Relaxed crystal structures

NdOCl (P4/nmm), relaxed in r2SCAN:
{"group": "P4/nmm", "origin": 2, "cell": {"a": 4.051, "c": 6.805}, "sites": [["Nd", "2c", 0.25, 0.25, 0.1739], ["O", "2a", 0.75, 0.25, 0], ["Cl", "2c", 0.25, 0.25, 0.6284]]}

LaTeI (Pmmn), relaxed in r2SCAN:
{"group": "Pmmn", "origin": 2, "cell": {"a": 4.693, "b": 6.367, "c": 9.138}, "sites": [["La", "2a", 0.25, 0.25, 0.1457], ["Te", "2b", 0.25, 0.75, 0.0991], ["I", "2b", 0.25, 0.75, 0.616]]}

LaTeI (Pnma), relaxed in r2SCAN:
{"group": "Pnma", "cell": {"a": 11.64, "b": 4.928, "c": 8.273}, "sites": [["La", "4c", 0.3342, 0.25, 0.1184], ["Te", "4c", 0.1173, 0.25, 0.3753], ["I", "4c", 0.1079, 0.25, 0.8783]]}

ScTeBr (Pmmn), relaxed in r2SCAN:
{"group": "Pmmn", "origin": 2, "cell": {"a": 3.976, "b": 5.84, "c": 8.2}, "sites": [["Sc", "2a", 0.25, 0.25, 0.1389], ["Te", "2b", 0.25, 0.75, 0.1216], ["Br", "2b", 0.25, 0.75, 0.6429]]}
